Relaxed point defects in HfTiC2 (R-3m)

Each is one defect in a periodic cell, named by the atoms that it adds and removes. Nearby atoms may have rearranged, and its site needn't be the most stable one. Unless it was free, the lattice is the bulk crystal's, which may come from another functional.

One interstitial O atom (C32Hf16OTi16), relaxed in r2SCAN with the lattice free:
65
Lattice="-6.3914 -3.6901 -5.1978 0 -7.3802 5.1978 -12.7828 -7.3802 5.1978" pbc="T T T"
C -6.382 -5.55 -3.846
C -4.783 -2.773 -3.843
Ti -7.852 -4.701 -2.598
C -7.969 -6.463 -1.37
C -6.384 -3.718 -1.37
Hf -15.977 -11.063 0.01
Hf -14.385 -8.309 -0.002
Hf -11.19 -8.314 -0.013
Hf -7.98 -8.314 -0.013
Hf -6.374 -5.554 0.01
Hf -4.787 -2.783 -0.013
Hf -9.585 -5.581 0.053
C -11.286 -10.098 1.289
C -7.884 -10.098 1.289
C -3.194 -1.974 1.289
C -15.977 -12.926 1.366
C -12.789 -12.93 1.352
C -14.387 -10.153 1.355
C -12.789 -7.385 1.355
C -9.585 -7.381 1.352
C -6.381 -7.385 1.355
C -3.194 -7.39 1.359
C -7.988 -4.622 1.366
C -4.792 -4.632 1.355
C -1.596 -4.632 1.355
Ti -15.977 -14.77 2.611
Ti -11.318 -12.081 2.6
Ti -17.549 -11.994 2.609
Ti -14.404 -11.994 2.609
Ti -15.977 -9.229 2.593
Ti -12.782 -9.235 2.565
Ti -6.389 -9.235 2.565
Ti -9.585 -9.079 2.6
Ti -7.967 -6.45 2.609
Ti -4.786 -6.471 2.593
Ti -6.395 -3.726 2.609
Ti -3.194 -3.701 2.565
O -9.585 -11.08 2.666
C -17.567 -13.852 3.844
C -14.386 -13.852 3.844
C -11.201 -13.843 3.828
C -15.977 -11.094 3.821
C -12.786 -11.098 3.828
C -14.387 -8.308 3.837
C -11.17 -8.299 3.828
C -8 -8.299 3.828
C -4.783 -8.308 3.837
C -3.194 -5.555 3.837
C -9.585 -5.537 3.844
C -6.401 -5.538 3.821
C -9.585 -11.08 4.013
Hf -17.568 -15.689 5.196
Hf -15.977 -12.933 5.196
Hf -12.796 -12.934 5.208
Hf -14.383 -10.164 5.185
Hf -12.778 -7.384 5.185
Hf -6.392 -7.384 5.185
Hf -3.194 -7.39 5.18
Hf -11.214 -10.14 5.251
Hf -7.957 -10.14 5.251
C -11.183 -12.003 6.564
Ti -14.384 -13.851 7.791
Ti -11.203 -13.83 7.807
Ti -12.776 -11.106 7.807
C -12.769 -12.918 9.018
